Relaxed structures from a DFT study of the Pd vacancy on Pd/Si-terminated Fe2P-type Pd2Si(10-10)

They can include metastable forms and reference structures, such as a clean host or a free molecule. Learned potentials proposed many of the starting structures, and made any amorphous part.

A slab (Pd59Si30), relaxed in r2SCAN with the first 36 atoms held:
89
Lattice="10.5036 -6.4714 0 10.5036 6.4714 0 0 0 23" pbc="T T F"
Pd 5.252 -1.962 6.5
Pd 8.753 -1.962 6.5
Pd 12.254 -1.962 6.5
Pd 15.755 -1.962 6.5
Pd 8.753 4.509 6.5
Pd 12.254 4.509 6.5
Si 0 0 6.838
Si 3.501 0 6.838
Si 7.002 0 6.838
Si 10.504 0 6.838
Si 14.005 0 6.838
Si 17.506 0 6.838
Pd 7.002 -4.092 7.222
Pd 10.504 -4.092 7.222
Pd 14.005 -4.092 7.222
Pd 7.002 2.379 7.222
Pd 10.504 2.379 7.222
Pd 14.005 2.379 7.222
Si 5.252 -3.236 8.706
Si 8.753 -3.236 8.706
Si 12.254 -3.236 8.706
Pd 3.501 -1.523 8.706
Pd 7.002 -1.523 8.706
Pd 10.504 -1.523 8.706
Pd 14.005 -1.523 8.706
Pd 17.506 -1.523 8.706
Pd 1.751 0.689 8.706
Pd 5.252 0.689 8.706
Pd 8.753 0.689 8.706
Pd 12.254 0.689 8.706
Pd 15.755 0.689 8.706
Pd 19.257 0.689 8.706
Si 5.252 3.236 8.706
Si 8.753 3.236 8.706
Si 12.254 3.236 8.706
Pd 10.504 4.949 8.706
Pd 7.025 -4.078 10.224
Pd 10.476 -4.107 10.198
Pd 14.033 -4.107 10.198
Pd 6.979 2.394 10.224
Pd 10.526 2.37 10.217
Pd 13.982 2.37 10.217
Si 6.947 -0.019 10.54
Si 17.562 -0.019 10.541
Si 10.614 -0.068 10.602
Si 13.894 -0.068 10.602
Si 3.547 -0.024 10.553
Si 20.962 -0.024 10.553
Pd 12.254 -2.093 10.919
Pd 5.236 -2.041 10.891
Pd 8.827 -1.876 10.909
Pd 15.681 -1.874 10.908
Pd 8.769 4.43 10.891
Pd 12.255 4.587 10.883
Pd 8.788 0.966 11.933
Pd 15.72 0.966 11.933
Pd 12.254 -5.347 12.04
Pd 8.751 -5.255 12.098
Pd 5.254 1.215 12.098
Pd 12.254 1.235 12.089
Si 6.843 -3.387 12.512
Si 10.67 -3.377 12.503
Si 13.837 -3.377 12.504
Si 7.164 3.084 12.512
Si 10.344 3.133 12.492
Si 14.163 3.133 12.492
Pd 3.556 -0.916 12.823
Pd 6.929 -0.947 12.793
Pd 17.58 -0.947 12.794
Pd 10.449 5.556 12.822
Pd 10.755 -0.988 12.981
Pd 13.752 -0.988 12.982
Pd 8.76 -2.78 13.8
Pd 15.748 -2.781 13.798
Pd 12.254 3.694 13.836
Pd 5.258 -2.598 14.144
Si 8.782 -0.355 14.139
Si 15.726 -0.356 14.137
Pd 8.748 3.875 14.146
Si 1.75 -0.274 14.223
Pd 10.592 -4.997 14.318
Si 5.276 -0.025 14.264
Si 19.233 -0.024 14.264
Si 12.254 0.354 14.329
Pd 3.413 1.473 14.319
Pd 7.173 1.458 14.294
Pd 10.254 1.524 14.311
Pd 14.254 1.523 14.311
Pd 17.335 1.458 14.295

A slab (Pd59Si30), relaxed in r2SCAN with the first 36 atoms held:
89
Lattice="10.5036 -6.4714 0 10.5036 6.4714 0 0 0 23" pbc="T T F"
Pd 5.252 -1.962 6.5
Pd 8.753 -1.962 6.5
Pd 12.254 -1.962 6.5
Pd 15.755 -1.962 6.5
Pd 8.753 4.509 6.5
Pd 12.254 4.509 6.5
Si 0 0 6.838
Si 3.501 0 6.838
Si 7.002 0 6.838
Si 10.504 0 6.838
Si 14.005 0 6.838
Si 17.506 0 6.838
Pd 7.002 -4.092 7.222
Pd 10.504 -4.092 7.222
Pd 14.005 -4.092 7.222
Pd 7.002 2.379 7.222
Pd 10.504 2.379 7.222
Pd 14.005 2.379 7.222
Si 5.252 -3.236 8.706
Si 8.753 -3.236 8.706
Si 12.254 -3.236 8.706
Pd 3.501 -1.523 8.706
Pd 7.002 -1.523 8.706
Pd 10.504 -1.523 8.706
Pd 14.005 -1.523 8.706
Pd 17.506 -1.523 8.706
Pd 1.751 0.689 8.706
Pd 5.252 0.689 8.706
Pd 8.753 0.689 8.706
Pd 12.254 0.689 8.706
Pd 15.755 0.689 8.706
Pd 19.257 0.689 8.706
Si 5.252 3.236 8.706
Si 8.753 3.236 8.706
Si 12.254 3.236 8.706
Pd 10.504 4.949 8.706
Pd 7.015 -4.067 10.226
Pd 10.504 -4.123 10.159
Pd 13.992 -4.068 10.226
Pd 7.015 2.368 10.22
Pd 10.503 2.392 10.202
Pd 13.993 2.368 10.221
Si 10.503 -0.061 10.527
Si 10.505 6.447 10.539
Si 3.498 -0.007 10.551
Si 6.978 -0.04 10.562
Si 14.03 -0.04 10.562
Si 17.509 -0.008 10.551
Pd 5.243 -1.971 10.901
Pd 15.764 -1.974 10.902
Pd 8.739 4.49 10.9
Pd 12.269 4.488 10.901
Pd 8.887 -1.956 10.959
Pd 12.119 -1.956 10.959
Pd 12.155 0.948 11.942
Pd 8.852 0.951 11.943
Pd 8.75 -5.282 12.068
Pd 12.257 -5.277 12.071
Pd 5.269 1.149 12.059
Pd 15.739 1.148 12.058
Si 10.502 -3.354 12.389
Si 7.031 -3.369 12.532
Si 13.978 -3.368 12.531
Si 7.029 3.132 12.486
Si 13.976 3.133 12.487
Si 10.508 3.158 12.454
Pd 7.032 -0.965 12.842
Pd 13.975 -0.965 12.842
Pd 3.501 -0.894 12.828
Pd 17.505 -0.895 12.828
Pd 10.506 5.588 12.793
Pd 8.927 -2.636 13.921
Pd 12.08 -2.637 13.92
Pd 5.225 -2.712 13.958
Pd 15.782 -2.712 13.959
Pd 8.776 3.81 13.973
Pd 12.233 3.813 13.98
Si 8.971 -0.258 14.055
Si 12.036 -0.26 14.054
Si 1.742 -0.134 14.246
Si 5.297 -0.114 14.216
Si 15.711 -0.114 14.216
Si 19.265 -0.137 14.244
Pd 7.161 1.461 14.239
Pd 10.506 1.494 14.212
Pd 13.846 1.461 14.239
Pd 10.502 -4.978 14.335
Pd 3.504 1.491 14.347
Pd 17.506 1.49 14.345

A slab (Pd59Si30), relaxed in r2SCAN with the first 36 atoms held:
89
Lattice="10.5036 -6.4714 0 10.5036 6.4714 0 0 0 23" pbc="T T F"
Pd 5.252 -1.962 6.5
Pd 8.753 -1.962 6.5
Pd 12.254 -1.962 6.5
Pd 15.755 -1.962 6.5
Pd 8.753 4.509 6.5
Pd 12.254 4.509 6.5
Si 0 0 6.838
Si 3.501 0 6.838
Si 7.002 0 6.838
Si 10.504 0 6.838
Si 14.005 0 6.838
Si 17.506 0 6.838
Pd 7.002 -4.092 7.222
Pd 10.504 -4.092 7.222
Pd 14.005 -4.092 7.222
Pd 7.002 2.379 7.222
Pd 10.504 2.379 7.222
Pd 14.005 2.379 7.222
Si 5.252 -3.236 8.706
Si 8.753 -3.236 8.706
Si 12.254 -3.236 8.706
Pd 3.501 -1.523 8.706
Pd 7.002 -1.523 8.706
Pd 10.504 -1.523 8.706
Pd 14.005 -1.523 8.706
Pd 17.506 -1.523 8.706
Pd 1.751 0.689 8.706
Pd 5.252 0.689 8.706
Pd 8.753 0.689 8.706
Pd 12.254 0.689 8.706
Pd 15.755 0.689 8.706
Pd 19.257 0.689 8.706
Si 5.252 3.236 8.706
Si 8.753 3.236 8.706
Si 12.254 3.236 8.706
Pd 10.504 4.949 8.706
Pd 7.037 -4.111 10.222
Pd 10.492 -4.103 10.186
Pd 13.999 -4.091 10.224
Pd 6.971 2.363 10.191
Pd 10.527 2.363 10.187
Pd 13.994 2.377 10.218
Si 3.52 -0.006 10.547
Si 6.965 -0.018 10.54
Si 17.626 -0.058 10.603
Si 10.54 -0.022 10.552
Si 13.96 -0.028 10.554
Si 20.975 -0.017 10.561
Pd 5.249 -2.038 10.91
Pd 12.232 -2 10.883
Pd 8.772 -1.921 10.885
Pd 15.811 -1.897 10.911
Pd 8.731 4.367 10.909
Pd 12.228 4.536 10.902
Pd 15.802 0.987 11.944
Pd 5.252 1.219 12.082
Pd 8.753 1.169 12.053
Pd 12.257 1.223 12.095
Pd 12.127 -5.232 12.192
Pd 8.833 -5.088 12.229
Si 13.941 -3.388 12.508
Si 6.906 -3.338 12.489
Si 10.536 -3.306 12.481
Si 7.185 3.127 12.499
Si 10.376 3.121 12.473
Si 14.034 3.138 12.496
Pd 3.494 -0.882 12.795
Pd 6.971 -0.894 12.793
Pd 10.535 -0.885 12.826
Pd 13.94 -0.94 12.819
Pd 10.335 5.569 12.775
Pd 17.793 -0.937 12.951
Pd 15.812 -2.725 13.818
Pd 8.729 -2.689 13.909
Pd 12.186 3.778 13.878
Pd 12.224 -2.693 14.007
Pd 5.228 -2.613 14.038
Si 15.809 -0.287 14.111
Si 1.696 -0.176 14.193
Si 8.75 -0.201 14.244
Si 5.251 -0.081 14.238
Si 12.258 -0.045 14.262
Si 19.365 0.286 14.348
Pd 3.458 1.476 14.35
Pd 7.05 1.497 14.313
Pd 10.439 1.527 14.318
Pd 14.141 1.487 14.276
Pd 17.354 1.524 14.315
Pd 10.461 5.582 15.516

A slab (Pd59Si30), relaxed in r2SCAN with the first 36 atoms held:
89
Lattice="10.5036 -6.4714 0 10.5036 6.4714 0 0 0 23" pbc="T T F"
Pd 5.252 -1.962 6.5
Pd 8.753 -1.962 6.5
Pd 12.254 -1.962 6.5
Pd 15.755 -1.962 6.5
Pd 8.753 4.509 6.5
Pd 12.254 4.509 6.5
Si 0 0 6.838
Si 3.501 0 6.838
Si 7.002 0 6.838
Si 10.504 0 6.838
Si 14.005 0 6.838
Si 17.506 0 6.838
Pd 7.002 -4.092 7.222
Pd 10.504 -4.092 7.222
Pd 14.005 -4.092 7.222
Pd 7.002 2.379 7.222
Pd 10.504 2.379 7.222
Pd 14.005 2.379 7.222
Si 5.252 -3.236 8.706
Si 8.753 -3.236 8.706
Si 12.254 -3.236 8.706
Pd 3.501 -1.523 8.706
Pd 7.002 -1.523 8.706
Pd 10.504 -1.523 8.706
Pd 14.005 -1.523 8.706
Pd 17.506 -1.523 8.706
Pd 1.751 0.689 8.706
Pd 5.252 0.689 8.706
Pd 8.753 0.689 8.706
Pd 12.254 0.689 8.706
Pd 15.755 0.689 8.706
Pd 19.257 0.689 8.706
Si 5.252 3.236 8.706
Si 8.753 3.236 8.706
Si 12.254 3.236 8.706
Pd 10.504 4.949 8.706
Pd 7.036 -4.117 10.217
Pd 10.503 -4.115 10.198
Pd 13.972 -4.117 10.216
Pd 7.022 2.382 10.201
Pd 10.504 2.378 10.214
Pd 13.985 2.383 10.201
Si 3.504 -0.015 10.528
Si 7.007 -0.02 10.546
Si 14 -0.02 10.546
Si 17.503 -0.015 10.528
Si 10.504 -0.019 10.556
Si 10.503 6.442 10.612
Pd 5.28 -2.032 10.889
Pd 8.763 -1.972 10.882
Pd 12.244 -1.974 10.882
Pd 15.727 -2.031 10.889
Pd 8.803 4.525 10.911
Pd 12.205 4.527 10.911
Pd 5.266 1.18 12.06
Pd 8.752 1.156 12.065
Pd 12.256 1.158 12.066
Pd 15.741 1.178 12.059
Pd 8.838 -5.22 12.212
Pd 12.169 -5.221 12.211
Si 6.984 -3.381 12.497
Si 10.504 -3.359 12.493
Si 14.022 -3.382 12.497
Si 6.978 3.093 12.486
Si 10.503 3.13 12.497
Si 14.031 3.093 12.486
Pd 3.527 -0.917 12.747
Pd 17.481 -0.917 12.747
Pd 6.994 -0.924 12.8
Pd 10.504 -0.923 12.817
Pd 14.012 -0.924 12.8
Pd 10.503 5.614 12.949
Pd 8.742 -2.704 13.942
Pd 12.266 -2.704 13.943
Pd 8.717 3.773 13.946
Pd 12.29 3.773 13.944
Pd 5.246 -2.688 13.995
Pd 15.761 -2.689 13.993
Si 1.834 -0.193 14.236
Si 5.26 -0.185 14.249
Si 8.754 -0.165 14.236
Si 12.254 -0.164 14.237
Si 15.747 -0.187 14.248
Si 19.172 -0.192 14.237
Pd 6.992 1.471 14.346
Pd 10.503 1.495 14.334
Pd 14.016 1.47 14.346
Pd 3.545 1.464 14.35
Pd 17.461 1.464 14.35
